Relaxed surfaces of KB6 (Pm-3m)

Miller indices refer to the conventional cell with roughly a = 4.2 Å. A slab's termination, or an adsorbate's site, needn't be the most stable one. Unless it was free, the lattice is the bulk crystal's, which may come from another functional.

A (100) slab (48 B and 8 K atoms), relaxed in r2SCAN:
56
Lattice="5.9548 0 0 0 5.9548 0 0 0 32.4027" pbc="T T F"
K 0 0 7.97
B 2.977 0 9.005
B 0 2.977 9.005
B 2.067 0.923 9.998
B 3.888 0.923 9.998
B 0.923 2.067 9.998
B 5.032 2.067 9.998
B 0.923 3.888 9.998
B 5.032 3.888 9.998
B 2.067 5.032 9.998
B 3.888 5.032 9.998
B 2.977 0 11.137
B 0 2.977 11.137
K 0 0 12.093
K 2.977 2.977 12.085
B 2.977 0 12.885
B 0 2.977 12.885
B 2.08 0.897 14.109
B 3.875 0.897 14.109
B 0.897 2.08 14.109
B 5.058 2.08 14.109
B 0.897 3.875 14.109
B 5.058 3.875 14.109
B 2.08 5.058 14.109
B 3.875 5.058 14.109
B 2.977 0 15.363
B 0 2.977 15.363
K 0 0 16.202
K 2.977 2.977 16.201
B 2.977 0 17.039
B 0 2.977 17.039
B 2.08 0.897 18.294
B 3.874 0.897 18.294
B 0.897 2.08 18.294
B 5.058 2.08 18.294
B 0.897 3.874 18.294
B 5.058 3.874 18.294
B 2.08 5.058 18.294
B 3.874 5.058 18.294
B 2.977 0 19.518
B 0 2.977 19.518
K 0 0 20.318
K 2.977 2.977 20.31
B 2.977 0 21.266
B 0 2.977 21.266
B 2.054 0.911 22.405
B 3.901 0.911 22.405
B 0.911 2.054 22.405
B 5.044 2.054 22.405
B 0.911 3.901 22.405
B 5.044 3.901 22.405
B 2.054 5.044 22.405
B 3.901 5.044 22.405
B 2.977 0 23.398
B 0 2.977 23.398
K 2.977 2.977 24.433

A (100) slab (24 B and 4 K atoms), relaxed in r2SCAN with the first 14 atoms held:
28
Lattice="4.2107 0 0 0 4.2107 0 0 0 31.5648" pbc="T T F"
K 0 0 11.991
B 2.105 2.105 12.829
B 2.105 0.838 14.096
B 0.838 2.105 14.096
B 3.373 2.105 14.096
B 2.105 3.373 14.096
B 2.105 2.105 15.363
K 0 0 16.201
B 2.105 2.105 17.039
B 2.105 0.838 18.307
B 0.838 2.105 18.307
B 3.373 2.105 18.307
B 2.105 3.373 18.307
B 2.105 2.105 19.574
K 0 0 7.84
B 2.105 2.105 8.852
B 2.105 0.82 9.916
B 0.82 2.105 9.916
B 3.391 2.105 9.916
B 2.105 3.391 9.916
B 2.105 2.105 11.073
K 0 0 20.364
B 2.105 2.105 21.269
B 2.105 0.805 22.446
B 0.805 2.105 22.446
B 3.406 2.105 22.446
B 2.105 3.406 22.446
B 2.105 2.105 23.421

A (111) slab (30 B and 5 K atoms), relaxed in r2SCAN:
35
Lattice="5.9548 0 0 2.9774 5.157 0 0 0 26.2517" pbc="T T F"
B 5.969 0.924 7.88
K 2.991 1.848 7.865
B 3.969 4.887 8.078
B 7.968 4.887 8.075
B 5.969 2.405 8.71
B 5.072 3.893 8.708
B 6.865 3.892 8.707
B 5.075 2.889 10.176
B 6.863 2.889 10.176
B 5.968 4.461 10.156
K 2.992 5.145 10.832
B 2.992 0.679 11.141
B 3.88 2.216 11.15
B 2.102 2.216 11.15
B 2.098 1.179 12.62
B 3.884 1.18 12.62
B 2.992 2.729 12.623
K 5.968 3.417 13.114
B 0.909 0.493 13.608
B 5.075 0.493 13.605
B 2.992 4.103 13.609
B 5.963 1.007 15.078
B 3.873 4.625 15.087
B 8.052 4.625 15.078
K 2.982 1.701 15.396
B 5.978 2.377 16.052
B 5.063 3.939 16.072
B 6.872 3.926 16.052
B 5.108 2.878 17.522
B 6.844 2.91 17.518
B 6.004 4.43 17.52
B 2.717 0.726 18.151
B 3.695 2.42 18.153
B 2.172 2.169 18.349
K 5.837 0.053 18.363

A (211) slab (72 B and 12 K atoms), relaxed in r2SCAN:
84
Lattice="5.9548 0 0 0 14.5862 0 0 0 25.874" pbc="T T F"
K 0 0.03 7.677
B 0.749 2.854 8.376
B 5.205 2.854 8.376
B 0.951 10.523 8.648
B 5.004 10.523 8.648
B 2.977 0.791 8.733
B 2.977 8.098 8.688
B 0 11.73 8.798
B 2.093 2.176 8.963
B 3.861 2.176 8.963
B 2.041 9.385 8.963
B 3.914 9.385 8.963
B 0 4.216 9.108
K 2.977 5.016 9.326
K 2.977 12.338 9.54
B 2.003 0.587 10.037
B 3.952 0.587 10.037
B 2.032 7.827 10.008
B 3.923 7.827 10.008
B 0 5.396 10.172
B 0 12.723 10.204
B 2.977 1.999 10.46
B 2.977 9.256 10.471
B 0.868 6.841 10.687
B 5.087 6.841 10.687
B 0.883 14.151 10.726
B 5.072 14.151 10.726
K 0 2.427 11.366
K 0 9.736 11.354
B 0.898 5.367 11.723
B 5.056 5.367 11.723
B 0.906 12.682 11.721
B 5.049 12.682 11.721
B 2.977 2.942 11.937
B 2.977 10.236 11.923
B 0 6.814 12.225
B 0 14.113 12.253
B 2.087 4.387 12.412
B 3.868 4.387 12.412
B 2.089 11.681 12.415
B 3.866 11.681 12.415
K 2.977 7.29 12.919
K 2.977 0.003 12.955
B 2.087 2.906 13.462
B 3.868 2.906 13.462
B 2.089 10.198 13.459
B 3.866 10.198 13.459
B 0 0.479 13.649
B 0 7.767 13.621
B 2.977 4.351 13.937
B 2.977 11.643 13.951
B 0.898 1.926 14.151
B 5.056 1.926 14.151
B 0.906 9.197 14.153
B 5.049 9.197 14.153
K 0 4.866 14.508
K 0 12.144 14.52
B 0.883 7.728 15.148
B 5.072 7.728 15.148
B 0.868 0.453 15.187
B 5.087 0.453 15.187
B 2.977 5.294 15.414
B 2.977 12.623 15.403
B 0 1.897 15.702
B 0 9.156 15.67
B 2.003 6.706 15.837
B 3.952 6.706 15.837
B 2.032 14.053 15.866
B 3.923 14.053 15.866
K 2.977 9.542 16.334
K 2.977 2.277 16.548
B 0 3.077 16.766
B 2.093 5.117 16.911
B 3.861 5.117 16.911
B 2.041 12.494 16.911
B 3.914 12.494 16.911
B 2.977 6.502 17.141
B 0 10.149 17.076
B 0.951 11.356 17.226
B 5.004 11.356 17.226
B 2.977 13.781 17.186
B 0.749 4.439 17.498
B 5.205 4.439 17.498
K 0 7.263 18.197

A (310) slab (96 B and 16 K atoms), relaxed in r2SCAN:
112
Lattice="8.4214 0 0 0 13.3154 0 0 0 26.2123" pbc="T T F"
K 8.391 5.566 7.806
B 4.356 11.574 7.81
B 3.035 12.402 7.792
B 6.26 7.827 8.202
B 2.092 7.889 8.223
B 2.645 10.947 8.345
B 5.729 10.922 8.326
B 6.211 9.38 8.675
B 2.246 9.424 8.785
K 8.368 1.27 9.129
K 4.183 1.479 9.097
B 7.576 8.244 9.114
B 0.783 8.259 9.097
B 2.283 12.519 9.144
B 3.383 8.095 9.196
B 4.987 8.089 9.153
B 6.03 12.138 9.316
B 2.05 3.747 9.55
B 6.246 3.757 9.542
B 2.087 6.895 9.529
B 6.31 6.891 9.535
B 2.044 5.319 10.05
B 6.28 5.322 10.06
B 6.3 8.506 10.234
B 2.069 8.489 10.265
B 0.743 4.077 10.46
B 3.339 4.106 10.473
B 4.957 4.111 10.458
B 7.552 4.069 10.469
K 8.382 10.745 10.467
B 6.214 12.999 10.646
K 4.098 10.637 10.741
B 1.98 12.961 10.675
B 2.038 2.799 10.893
B 6.244 2.8 10.881
B 6.222 1.225 11.442
B 2.012 1.225 11.458
B 2.035 4.424 11.545
B 6.26 4.413 11.54
B 0.752 0.035 11.833
B 3.272 0.03 11.828
B 4.95 0.05 11.834
B 7.485 0.034 11.824
K 4.148 6.712 11.785
K 8.356 6.725 11.78
B 2.03 8.956 11.939
B 6.258 8.966 11.908
B 6.238 12.139 12.221
B 2.017 12.144 12.251
B 6.248 10.531 12.726
B 2.026 10.53 12.756
B 2.021 0.404 13.002
B 6.222 0.406 12.986
K 4.129 2.67 13.103
K 8.34 2.656 13.11
B 0.77 9.334 13.098
B 3.301 9.305 13.128
B 4.98 9.307 13.115
B 7.512 9.337 13.084
B 2.011 4.92 13.226
B 6.231 4.922 13.21
B 2.037 8.111 13.486
B 6.237 8.111 13.456
B 2.028 6.503 13.991
B 6.227 6.498 13.961
B 2.047 9.675 14.304
B 6.241 9.686 14.274
B 0.739 5.276 14.379
B 3.274 5.292 14.388
B 4.963 5.291 14.379
B 7.483 5.296 14.384
K 4.145 11.916 14.432
K 8.359 11.93 14.427
B 2.049 0.914 14.672
B 6.246 0.902 14.667
B 2.012 4.101 14.77
B 6.223 4.101 14.755
B 2.034 2.526 15.331
B 6.248 2.527 15.319
B 6.19 5.681 15.537
K 8.309 8.004 15.472
B 2.003 5.643 15.566
B 7.55 1.22 15.739
B 3.341 1.257 15.743
K 4.171 7.897 15.745
B 0.746 1.215 15.754
B 4.953 1.249 15.752
B 6.279 10.153 15.948
B 2.09 10.135 15.979
B 2.07 0.004 16.152
B 6.255 0.007 16.162
B 2.035 1.57 16.671
B 6.261 1.579 16.663
B 6.297 11.746 16.684
B 2.099 11.75 16.678
B 1.819 6.503 16.896
B 7.594 10.546 17.016
K 8.394 3.847 17.115
K 4.157 4.056 17.083
B 6.494 6.123 17.068
B 3.366 10.397 17.099
B 4.994 10.383 17.115
B 0.776 10.553 17.059
B 6.456 9.218 17.427
B 2 9.262 17.538
B 1.518 7.72 17.887
B 6.856 7.695 17.868
B 2.049 10.815 18.01
B 6.303 10.752 17.99
B 7.245 6.239 18.421
B 0.145 7.067 18.402
K 4.18 13.076 18.407

A (100) slab (36 B and 6 K atoms), relaxed in r2SCAN:
42
Lattice="5.9548 0 0 0 5.9548 0 0 0 28.1921" pbc="T T F"
K 0 0 7.973
B 2.977 0 9.003
B 0 2.977 9.003
B 2.067 0.924 9.991
B 3.888 0.924 9.991
B 0.924 2.067 9.991
B 5.031 2.067 9.991
B 0.924 3.888 9.991
B 5.031 3.888 9.991
B 2.067 5.031 9.991
B 3.888 5.031 9.991
B 2.977 0 11.131
B 0 2.977 11.131
K 0 0 12.082
K 2.977 2.977 12.074
B 2.977 0 12.879
B 0 2.977 12.879
B 2.081 0.897 14.096
B 3.874 0.897 14.096
B 0.897 2.081 14.096
B 5.058 2.081 14.096
B 0.897 3.874 14.096
B 5.058 3.874 14.096
B 2.081 5.058 14.096
B 3.874 5.058 14.096
B 2.977 0 15.314
B 0 2.977 15.314
K 0 0 16.118
K 2.977 2.977 16.111
B 2.977 0 17.061
B 0 2.977 17.061
B 2.054 0.911 18.201
B 3.901 0.911 18.201
B 0.911 2.054 18.201
B 5.044 2.054 18.201
B 0.911 3.901 18.201
B 5.044 3.901 18.201
B 2.054 5.044 18.201
B 3.901 5.044 18.201
B 2.977 0 19.189
B 0 2.977 19.189
K 2.977 2.977 20.219

A (100) slab with O added as an adsorbate (72 B, 12 K and 1 O atoms), relaxed in r2SCAN with the first 50 atoms held:
85
Lattice="5.9548 5.9548 0 -5.9548 5.9548 0 0 0 28.1921" pbc="T T F"
K 0 0 6.723
K 0 5.955 6.723
B 0 2.977 7.753
B -2.977 5.955 7.753
B 2.977 5.955 7.753
B 0 8.932 7.753
B -0.924 2.067 8.741
B 0.924 2.067 8.741
B -0.924 3.888 8.741
B 0.924 3.888 8.741
B -3.888 5.031 8.741
B -2.067 5.031 8.741
B 2.067 5.031 8.741
B 3.888 5.031 8.741
B -3.888 6.878 8.741
B -2.067 6.878 8.741
B 2.067 6.878 8.741
B 3.888 6.878 8.741
B -0.924 8.021 8.741
B 0.924 8.021 8.741
B -0.924 9.843 8.741
B 0.924 9.843 8.741
B 0 2.977 9.881
B -2.977 5.955 9.881
B 2.977 5.955 9.881
B 0 8.932 9.881
K 0 0 10.832
K -2.977 2.977 10.824
K 2.977 2.977 10.824
K 0 5.955 10.832
B 0 2.977 11.629
B -2.977 5.955 11.629
B 2.977 5.955 11.629
B 0 8.932 11.629
B -0.897 2.081 12.846
B 0.897 2.081 12.846
B -0.897 3.874 12.846
B 0.897 3.874 12.846
B -3.874 5.058 12.846
B -2.081 5.058 12.846
B 2.081 5.058 12.846
B 3.874 5.058 12.846
B -3.874 6.852 12.846
B -2.081 6.852 12.846
B 2.081 6.852 12.846
B 3.874 6.852 12.846
B -0.897 8.035 12.846
B 0.897 8.035 12.846
B -0.897 9.829 12.846
B 0.897 9.829 12.846
B 0 2.977 14.082
B -2.977 5.955 14.082
B 2.978 5.955 14.082
B 0 8.932 14.081
K 0 0.001 14.903
K -2.972 2.978 14.885
K 2.972 2.978 14.886
K 0 5.954 14.903
B 0 8.933 15.72
B -0.001 2.978 15.826
B -2.977 5.955 15.823
B 2.978 5.955 15.823
B -0.909 8.074 16.935
B 0.909 8.074 16.936
B -0.908 9.79 16.937
B 0.908 9.791 16.937
B -0.915 2.057 16.983
B 0.915 2.057 16.982
B -0.915 3.897 16.983
B 0.915 3.898 16.983
B -3.918 5.022 16.987
B -2.052 5.038 16.979
B 2.051 5.039 16.978
B 3.918 5.022 16.987
B -3.904 6.87 16.978
B -2.036 6.887 16.986
B 2.037 6.888 16.986
B 3.904 6.871 16.978
B -2.977 5.956 17.944
B 2.977 5.955 17.944
B 0.001 2.978 17.965
B 0 8.93 18.265
K -2.745 8.933 19.207
K 2.747 8.933 19.205
O 0.001 8.927 19.564
